Relaxed structures from a DFT study of these cases:
- MoOF4 adsorbed on Cu2O(100) with 5.6 bridging OH per nm² (a model of copper's native oxide)
- the reaction O-H* + MoOF4 → O-MoOF3* + HF on Cu2O(100) with 5.6 bridging OH per nm² (a model of copper's native oxide)
- the reaction MoOF4 → MoOF3* + F* on Cu2O(100) with 5.6 bridging OH per nm² (a model of copper's native oxide)
- the reaction O-H* + MoOF4 → O-MoF4(OH)* on Cu2O(100) with 5.6 bridging OH per nm² (a model of copper's native oxide)

They can include metastable forms and reference structures, such as a clean host or a free molecule. Learned potentials proposed many of the starting structures, and made any amorphous part.

A slab (Cu64F3H15MoO41), relaxed in r2SCAN+rVV10 with the first 56 atoms held:
124
Lattice="11.9648 0 0 0 11.9648 0 0 0 27.5" pbc="T T F"
H 2.984 0.804 6.008
H 8.967 0.816 6.012
H 5.975 3.802 6.002
H 11.955 3.81 6.005
H 2.991 6.791 6.003
H 8.97 6.787 6
H -0.001 9.783 6.015
H 5.982 9.79 6.003
O 5.976 2.989 6.521
O 11.957 2.994 6.521
O 2.989 5.976 6.522
O 8.971 5.975 6.521
O 5.98 8.975 6.521
O 11.962 8.967 6.53
O 2.984 11.954 6.526
O 8.966 11.963 6.525
Cu 1.565 0.014 7.71
Cu 4.402 0.014 7.711
Cu 7.549 0.019 7.712
Cu 10.384 0.017 7.71
Cu 1.411 3.013 7.706
Cu 4.558 3.011 7.706
Cu 7.394 3.013 7.707
Cu 10.54 3.014 7.707
Cu 1.57 6.001 7.706
Cu 4.406 5.999 7.708
Cu 7.552 5.999 7.706
Cu 10.388 6.001 7.708
Cu 1.416 8.988 7.714
Cu 4.563 8.997 7.706
Cu 7.397 8.995 7.708
Cu 10.542 8.988 7.713
O 5.975 0.001 8.656
O 2.984 2.988 8.651
O 8.967 2.99 8.653
O 5.98 5.982 8.652
O 11.962 5.983 8.652
O 2.992 8.972 8.655
O 8.968 8.971 8.656
O 11.957 11.963 8.655
Cu 2.983 1.487 9.714
Cu 5.978 1.505 9.71
Cu 8.969 1.488 9.714
Cu 11.958 1.503 9.708
Cu 2.985 4.491 9.708
Cu 5.98 4.481 9.716
Cu 8.97 4.493 9.71
Cu 11.96 4.482 9.714
Cu 2.989 7.469 9.715
Cu 5.978 7.486 9.708
Cu 8.969 7.469 9.718
Cu 11.961 7.485 9.71
Cu 2.986 10.476 9.71
Cu 5.977 10.464 9.718
Cu 8.969 10.476 9.71
Cu 11.958 10.46 9.715
O 5.947 2.991 10.789
O 11.947 2.99 10.787
O 2.983 5.977 10.79
O 8.98 5.978 10.789
O 5.946 8.969 10.788
O 11.947 8.97 10.791
O 3.004 11.962 10.79
O 9.027 11.962 10.786
Cu 4.521 11.96 11.834
Cu 1.461 2.971 11.874
Cu 4.44 2.979 11.852
Cu 7.437 2.979 11.868
Cu 10.449 3.001 11.854
Cu 1.493 5.976 11.867
Cu 4.474 5.976 11.869
Cu 7.49 5.976 11.86
Cu 10.468 5.977 11.867
Cu 1.462 8.982 11.878
Cu 4.44 8.975 11.852
Cu 7.435 8.976 11.867
Cu 10.448 8.953 11.857
Cu 1.536 11.958 11.89
Cu 7.541 11.96 11.86
Cu 10.513 11.959 11.875
O 2.951 2.963 12.938
O 8.946 2.983 12.913
O 5.99 5.977 12.915
O 11.962 5.978 12.933
O 2.953 8.988 12.94
O 8.943 8.969 12.914
O 6.031 11.959 12.89
O 0.043 11.958 12.952
Cu 5.805 1.577 13.801
Cu 5.806 10.377 13.803
Cu 3.08 1.42 13.926
Cu 9.167 1.411 13.85
Cu 11.949 1.551 13.914
Cu 5.883 4.428 13.882
Cu 11.952 4.424 13.906
Cu 2.918 4.532 13.887
Cu 8.99 4.54 13.879
Cu 2.92 7.42 13.888
Cu 8.989 7.412 13.88
Cu 5.882 7.527 13.883
Cu 11.952 7.53 13.908
Cu 11.95 10.401 13.916
Cu 3.081 10.532 13.927
Cu 9.168 10.54 13.852
O 5.656 2.99 14.981
O 2.79 5.975 15.019
O 9.099 5.976 15.029
O 5.656 8.964 14.982
O 9.271 11.959 15.019
O 0.045 2.989 15.054
O 0.046 8.963 15.057
O 3.156 11.959 15.08
H 6.393 2.833 15.601
H 6.393 9.12 15.602
H 3.977 11.959 15.597
H 11.282 2.99 15.687
H 3.478 5.974 15.694
H 8.385 5.975 15.677
H 11.283 8.963 15.69
F 7.853 1.932 16.142
F 7.852 10.023 16.143
F 6.077 11.96 16.261
Mo 7.998 11.96 16.451
O 8.696 11.96 17.96

A slab (Cu64F3H15MoO41), relaxed in r2SCAN+rVV10 with the first 56 atoms held:
124
Lattice="11.9648 0 0 0 11.9648 0 0 0 27.5" pbc="T T F"
H 2.984 0.804 6.008
H 8.967 0.816 6.012
H 5.975 3.802 6.002
H 11.955 3.81 6.005
H 2.991 6.791 6.003
H 8.97 6.787 6
H -0.001 9.783 6.015
H 5.982 9.79 6.003
O 5.976 2.989 6.521
O 11.957 2.994 6.521
O 2.989 5.976 6.522
O 8.971 5.975 6.521
O 5.98 8.975 6.521
O 11.962 8.967 6.53
O 2.984 11.954 6.526
O 8.966 11.963 6.525
Cu 1.565 0.014 7.71
Cu 4.402 0.014 7.711
Cu 7.549 0.019 7.712
Cu 10.384 0.017 7.71
Cu 1.411 3.013 7.706
Cu 4.558 3.011 7.706
Cu 7.394 3.013 7.707
Cu 10.54 3.014 7.707
Cu 1.57 6.001 7.706
Cu 4.406 5.999 7.708
Cu 7.552 5.999 7.706
Cu 10.388 6.001 7.708
Cu 1.416 8.988 7.714
Cu 4.563 8.997 7.706
Cu 7.397 8.995 7.708
Cu 10.542 8.988 7.713
O 5.975 0.001 8.656
O 2.984 2.988 8.651
O 8.967 2.99 8.653
O 5.98 5.982 8.652
O 11.962 5.983 8.652
O 2.992 8.972 8.655
O 8.968 8.971 8.656
O 11.957 11.963 8.655
Cu 2.983 1.487 9.714
Cu 5.978 1.505 9.71
Cu 8.969 1.488 9.714
Cu 11.958 1.503 9.708
Cu 2.985 4.491 9.708
Cu 5.98 4.481 9.716
Cu 8.97 4.493 9.71
Cu 11.96 4.482 9.714
Cu 2.989 7.469 9.715
Cu 5.978 7.486 9.708
Cu 8.969 7.469 9.718
Cu 11.961 7.485 9.71
Cu 2.986 10.476 9.71
Cu 5.977 10.464 9.718
Cu 8.969 10.476 9.71
Cu 11.958 10.46 9.715
O 5.993 2.992 10.796
O 11.953 2.99 10.792
O 2.965 5.977 10.789
O 8.978 5.974 10.795
O 0.06 8.972 10.788
O 5.916 8.97 10.784
O 2.949 11.962 10.789
O 9.015 11.963 10.786
Cu 4.472 0.013 11.815
Cu 7.494 0 11.811
Cu 7.451 8.94 11.786
Cu 10.496 8.94 11.8
Cu 1.483 2.97 11.864
Cu 4.49 2.977 11.857
Cu 7.487 2.982 11.873
Cu 10.479 2.981 11.897
Cu 1.486 6.003 11.883
Cu 4.447 5.984 11.876
Cu 7.473 5.972 11.858
Cu 10.473 5.985 11.87
Cu 1.509 8.997 11.915
Cu 4.457 8.979 11.907
Cu 1.489 11.95 11.902
Cu 10.487 11.961 11.888
O 8.968 8.922 12.813
O 2.988 2.959 12.918
O 5.962 5.994 12.917
O 5.987 11.959 12.851
O 8.976 2.944 12.963
O 11.959 6.03 12.954
O 2.981 9.002 13.008
O 0.003 11.962 12.977
Cu 8.987 10.546 13.698
Cu 5.999 1.55 13.843
Cu 9.006 7.38 13.822
Cu 6.062 10.348 13.755
Cu 8.761 1.344 13.856
Cu 3.203 1.429 13.908
Cu 0.054 1.568 13.909
Cu 5.993 4.445 13.89
Cu 0.04 4.451 13.886
Cu 2.943 4.532 13.863
Cu 8.972 4.523 13.9
Cu 2.943 7.418 13.922
Cu 6.171 7.54 13.879
Cu 11.773 7.569 13.943
Cu 11.741 10.421 13.94
Cu 3.245 10.548 13.953
O 6.497 8.997 14.948
O 0.177 3.014 15.029
O 5.885 2.99 15.003
O 2.822 5.957 15.026
O 9.095 5.975 15.027
O 8.748 11.861 14.974
O 3.375 0.023 15.081
O 11.655 9.002 15.088
H 4.224 0.049 15.548
H 10.851 9.036 15.629
H 6.56 2.939 15.689
H 11.462 3.02 15.713
H 3.516 5.935 15.694
H 8.371 6.03 15.661
H 6.053 9.036 15.807
F 6.314 0.124 15.976
F 9.178 9.783 16.533
Mo 7.959 11.253 16.565
F 6.761 10.041 17.41
O 8.529 0.317 17.74

A slab (Cu64H16O40), relaxed in r2SCAN+rVV10 with the first 56 atoms held:
120
Lattice="11.9648 0 0 0 11.9648 0 0 0 27.5" pbc="T T F"
H 2.984 0.804 6.008
H 8.967 0.816 6.012
H 5.975 3.802 6.002
H 11.955 3.81 6.005
H 2.991 6.791 6.003
H 8.97 6.787 6
H -0.001 9.783 6.015
H 5.982 9.79 6.003
O 5.976 2.989 6.521
O 11.957 2.994 6.521
O 2.989 5.976 6.522
O 8.971 5.975 6.521
O 5.98 8.975 6.521
O 11.962 8.967 6.53
O 2.984 11.954 6.526
O 8.966 11.963 6.525
Cu 1.565 0.014 7.71
Cu 4.402 0.014 7.711
Cu 7.549 0.019 7.712
Cu 10.384 0.017 7.71
Cu 1.411 3.013 7.706
Cu 4.558 3.011 7.706
Cu 7.394 3.013 7.707
Cu 10.54 3.014 7.707
Cu 1.57 6.001 7.706
Cu 4.406 5.999 7.708
Cu 7.552 5.999 7.706
Cu 10.388 6.001 7.708
Cu 1.416 8.988 7.714
Cu 4.563 8.997 7.706
Cu 7.397 8.995 7.708
Cu 10.542 8.988 7.713
O 5.975 0.001 8.656
O 2.984 2.988 8.651
O 8.967 2.99 8.653
O 5.98 5.982 8.652
O 11.962 5.983 8.652
O 2.992 8.972 8.655
O 8.968 8.971 8.656
O 11.957 11.963 8.655
Cu 2.983 1.487 9.714
Cu 5.978 1.505 9.71
Cu 8.969 1.488 9.714
Cu 11.958 1.503 9.708
Cu 2.985 4.491 9.708
Cu 5.98 4.481 9.716
Cu 8.97 4.493 9.71
Cu 11.96 4.482 9.714
Cu 2.989 7.469 9.715
Cu 5.978 7.486 9.708
Cu 8.969 7.469 9.718
Cu 11.961 7.485 9.71
Cu 2.986 10.476 9.71
Cu 5.977 10.464 9.718
Cu 8.969 10.476 9.71
Cu 11.958 10.46 9.715
O 5.973 2.99 10.792
O 11.963 2.99 10.787
O 2.991 5.977 10.787
O 8.966 5.978 10.794
O 5.974 8.971 10.791
O 11.96 8.97 10.791
O 2.979 11.962 10.79
O 8.977 11.962 10.793
Cu 1.488 2.99 11.864
Cu 4.484 2.976 11.87
Cu 7.468 2.98 11.862
Cu 10.473 2.988 11.863
Cu 1.501 5.976 11.863
Cu 4.476 5.974 11.87
Cu 7.47 5.975 11.861
Cu 10.459 5.975 11.864
Cu 1.487 8.963 11.866
Cu 4.485 8.976 11.87
Cu 7.468 8.973 11.862
Cu 10.469 8.964 11.866
Cu 1.491 11.958 11.869
Cu 4.468 11.959 11.868
Cu 7.485 11.959 11.865
Cu 10.473 11.959 11.861
O 2.985 2.978 12.93
O 8.97 2.98 12.925
O 5.976 5.974 12.936
O 11.963 5.975 12.918
O 2.985 8.969 12.928
O 8.967 8.97 12.929
O 5.978 11.957 12.918
O 11.962 11.957 12.938
Cu 2.93 1.413 13.883
Cu 9.004 1.408 13.874
Cu 5.982 1.566 13.862
Cu 11.956 1.566 13.884
Cu 0.003 4.41 13.872
Cu 5.996 4.399 13.88
Cu 3.001 4.548 13.877
Cu 8.945 4.556 13.869
Cu 3.001 7.401 13.877
Cu 8.945 7.392 13.87
Cu 11.962 7.54 13.872
Cu 5.994 7.55 13.88
Cu 5.98 10.384 13.862
Cu 11.949 10.384 13.885
Cu 2.928 10.533 13.883
Cu 9.004 10.544 13.876
O 2.954 5.974 15.041
O 2.794 11.955 15.047
O 0.049 2.993 15.052
O 5.975 2.975 15.06
O 8.936 5.973 15.061
O 0.035 8.956 15.052
O 5.971 8.974 15.059
O 8.998 11.959 15.071
H 8.092 5.973 15.531
H 6.794 2.945 15.569
H 11.239 3.018 15.625
H 3.728 5.974 15.617
H 11.221 8.932 15.619
H 6.789 9.004 15.57
H 9.832 11.959 15.557
H 3.51 11.955 15.693

A slab (Cu64H16O40), relaxed in r2SCAN+rVV10 with the first 56 atoms held:
120
Lattice="11.9648 0 0 0 11.9648 0 0 0 27.5" pbc="T T F"
H 2.984 0.804 6.008
H 8.967 0.816 6.012
H 5.975 3.802 6.002
H 11.955 3.81 6.005
H 2.991 6.791 6.003
H 8.97 6.787 6
H -0.001 9.783 6.015
H 5.982 9.79 6.003
O 5.976 2.989 6.521
O 11.957 2.994 6.521
O 2.989 5.976 6.522
O 8.971 5.975 6.521
O 5.98 8.975 6.521
O 11.962 8.967 6.53
O 2.984 11.954 6.526
O 8.966 11.963 6.525
Cu 1.565 0.014 7.71
Cu 4.402 0.014 7.711
Cu 7.549 0.019 7.712
Cu 10.384 0.017 7.71
Cu 1.411 3.013 7.706
Cu 4.558 3.011 7.706
Cu 7.394 3.013 7.707
Cu 10.54 3.014 7.707
Cu 1.57 6.001 7.706
Cu 4.406 5.999 7.708
Cu 7.552 5.999 7.706
Cu 10.388 6.001 7.708
Cu 1.416 8.988 7.714
Cu 4.563 8.997 7.706
Cu 7.397 8.995 7.708
Cu 10.542 8.988 7.713
O 5.975 0.001 8.656
O 2.984 2.988 8.651
O 8.967 2.99 8.653
O 5.98 5.982 8.652
O 11.962 5.983 8.652
O 2.992 8.972 8.655
O 8.968 8.971 8.656
O 11.957 11.963 8.655
Cu 2.983 1.487 9.714
Cu 5.978 1.505 9.71
Cu 8.969 1.488 9.714
Cu 11.958 1.503 9.708
Cu 2.985 4.491 9.708
Cu 5.98 4.481 9.716
Cu 8.97 4.493 9.71
Cu 11.96 4.482 9.714
Cu 2.989 7.469 9.715
Cu 5.978 7.486 9.708
Cu 8.969 7.469 9.718
Cu 11.961 7.485 9.71
Cu 2.986 10.476 9.71
Cu 5.977 10.464 9.718
Cu 8.969 10.476 9.71
Cu 11.958 10.46 9.715
O 5.962 2.99 10.792
O 11.954 2.99 10.789
O 2.996 5.977 10.788
O 8.971 5.977 10.794
O 5.982 8.971 10.788
O 11.958 8.97 10.792
O 2.992 11.962 10.79
O 8.982 11.962 10.792
Cu 1.473 2.987 11.874
Cu 4.471 2.987 11.871
Cu 7.453 2.988 11.867
Cu 10.456 2.99 11.856
Cu 1.507 5.979 11.864
Cu 4.484 5.975 11.867
Cu 7.484 5.978 11.873
Cu 10.469 5.987 11.86
Cu 1.489 8.97 11.861
Cu 4.494 8.97 11.865
Cu 7.472 8.97 11.863
Cu 10.471 8.97 11.872
Cu 1.507 11.963 11.871
Cu 4.485 11.963 11.863
Cu 7.492 11.963 11.867
Cu 10.475 11.957 11.864
O 5.99 -0.001 12.923
O 2.971 2.986 12.935
O 8.956 2.991 12.926
O 0.007 5.994 12.922
O 5.984 5.98 12.933
O 2.992 8.97 12.921
O 8.969 8.97 12.93
O 0.009 11.958 12.933
Cu 3.001 1.415 13.882
Cu 9 1.419 13.879
Cu 5.995 1.57 13.872
Cu 11.916 1.571 13.869
Cu 5.994 4.406 13.876
Cu 11.919 4.419 13.863
Cu 2.983 4.558 13.879
Cu 8.997 4.562 13.88
Cu 3 7.403 13.874
Cu 8.981 7.394 13.87
Cu 0.016 7.562 13.877
Cu 5.992 7.554 13.876
Cu 0.016 10.386 13.879
Cu 5.994 10.392 13.872
Cu 3.017 10.537 13.874
Cu 8.985 10.548 13.868
O 11.9 2.998 15.044
O 5.968 2.986 15.059
O 2.936 5.984 15.051
O 8.974 5.981 15.067
O 5.961 8.975 15.058
O 11.936 8.973 15.07
O 2.972 11.954 15.054
O 8.979 11.963 15.063
H 11.067 3.001 15.531
H 6.775 2.984 15.588
H 3.719 5.974 15.614
H 9.795 6.01 15.574
H 0.774 8.972 15.606
H 6.765 8.975 15.592
H 9.8 11.934 15.57
H 3.764 11.963 15.605

A slab (Cu64F4H16MoO41), relaxed in r2SCAN+rVV10 with the first 56 atoms held:
126
Lattice="11.9648 0 0 0 11.9648 0 0 0 27.5" pbc="T T F"
H 2.984 0.804 6.008
H 8.967 0.816 6.012
H 5.975 3.802 6.002
H 11.955 3.81 6.005
H 2.991 6.791 6.003
H 8.97 6.787 6
H -0.001 9.783 6.015
H 5.982 9.79 6.003
O 5.976 2.989 6.521
O 11.957 2.994 6.521
O 2.989 5.976 6.522
O 8.971 5.975 6.521
O 5.98 8.975 6.521
O 11.962 8.967 6.53
O 2.984 11.954 6.526
O 8.966 11.963 6.525
Cu 1.565 0.014 7.71
Cu 4.402 0.014 7.711
Cu 7.549 0.019 7.712
Cu 10.384 0.017 7.71
Cu 1.411 3.013 7.706
Cu 4.558 3.011 7.706
Cu 7.394 3.013 7.707
Cu 10.54 3.014 7.707
Cu 1.57 6.001 7.706
Cu 4.406 5.999 7.708
Cu 7.552 5.999 7.706
Cu 10.388 6.001 7.708
Cu 1.416 8.988 7.714
Cu 4.563 8.997 7.706
Cu 7.397 8.995 7.708
Cu 10.542 8.988 7.713
O 5.975 0.001 8.656
O 2.984 2.988 8.651
O 8.967 2.99 8.653
O 5.98 5.982 8.652
O 11.962 5.983 8.652
O 2.992 8.972 8.655
O 8.968 8.971 8.656
O 11.957 11.963 8.655
Cu 2.983 1.487 9.714
Cu 5.978 1.505 9.71
Cu 8.969 1.488 9.714
Cu 11.958 1.503 9.708
Cu 2.985 4.491 9.708
Cu 5.98 4.481 9.716
Cu 8.97 4.493 9.71
Cu 11.96 4.482 9.714
Cu 2.989 7.469 9.715
Cu 5.978 7.486 9.708
Cu 8.969 7.469 9.718
Cu 11.961 7.485 9.71
Cu 2.986 10.476 9.71
Cu 5.977 10.464 9.718
Cu 8.969 10.476 9.71
Cu 11.958 10.46 9.715
O 0.016 2.99 10.786
O 5.945 2.989 10.79
O 2.965 5.977 10.8
O 8.979 5.977 10.8
O 0.012 8.971 10.793
O 5.951 8.972 10.786
O 3.009 11.962 10.789
O 8.977 11.962 10.779
Cu 10.475 3.047 11.835
Cu 7.449 8.904 11.843
Cu 10.495 11.944 11.812
Cu 4.498 -0.001 11.869
Cu 1.493 2.996 11.876
Cu 4.462 2.997 11.879
Cu 7.443 3.033 11.85
Cu 1.486 5.997 11.906
Cu 4.456 5.968 11.888
Cu 7.475 5.967 11.867
Cu 10.468 5.991 11.89
Cu 10.481 8.904 11.855
Cu 1.484 8.962 11.891
Cu 4.469 8.957 11.869
Cu 1.519 11.953 11.857
Cu 7.487 11.96 11.851
O 6.005 0.001 12.925
O 8.963 3.062 12.881
O 5.976 5.966 12.935
O 2.985 8.95 12.95
O 8.961 8.858 12.886
O 0.009 11.921 12.898
O 2.974 3.01 12.957
O 11.953 6.045 12.984
Cu 9.08 1.415 13.687
Cu 9.002 10.526 13.654
Cu 11.947 1.53 13.844
Cu 2.967 1.432 13.892
Cu 5.919 1.565 13.877
Cu 5.976 4.414 13.918
Cu 11.895 4.461 13.919
Cu 2.935 4.574 13.915
Cu 8.953 4.577 13.918
Cu 8.929 7.348 13.926
Cu 2.959 7.396 13.919
Cu 5.977 7.523 13.908
Cu 11.874 7.613 13.948
Cu 5.955 10.402 13.874
Cu 11.944 10.364 13.865
Cu 2.985 10.519 13.893
O 9.128 11.936 14.799
O 0.028 2.967 14.979
O 5.838 2.976 15.047
O 5.84 8.975 15.023
O 2.88 11.953 15.035
O 2.831 5.989 15.096
O 8.831 5.96 15.133
O 11.815 9.034 15.175
H 3.605 0 15.672
H 6.557 2.848 15.685
H 11.341 2.844 15.683
H 3.571 5.974 15.714
H 9.573 5.963 15.75
H 0.666 9.022 15.695
H 6.518 9.075 15.705
H 10.737 9.944 16.196
F 7.752 1.385 16.465
F 7.525 10.758 16.576
Mo 9.022 11.918 16.647
F 10.329 1.316 16.74
O 10.218 10.536 16.797
F 8.789 0.084 18.492
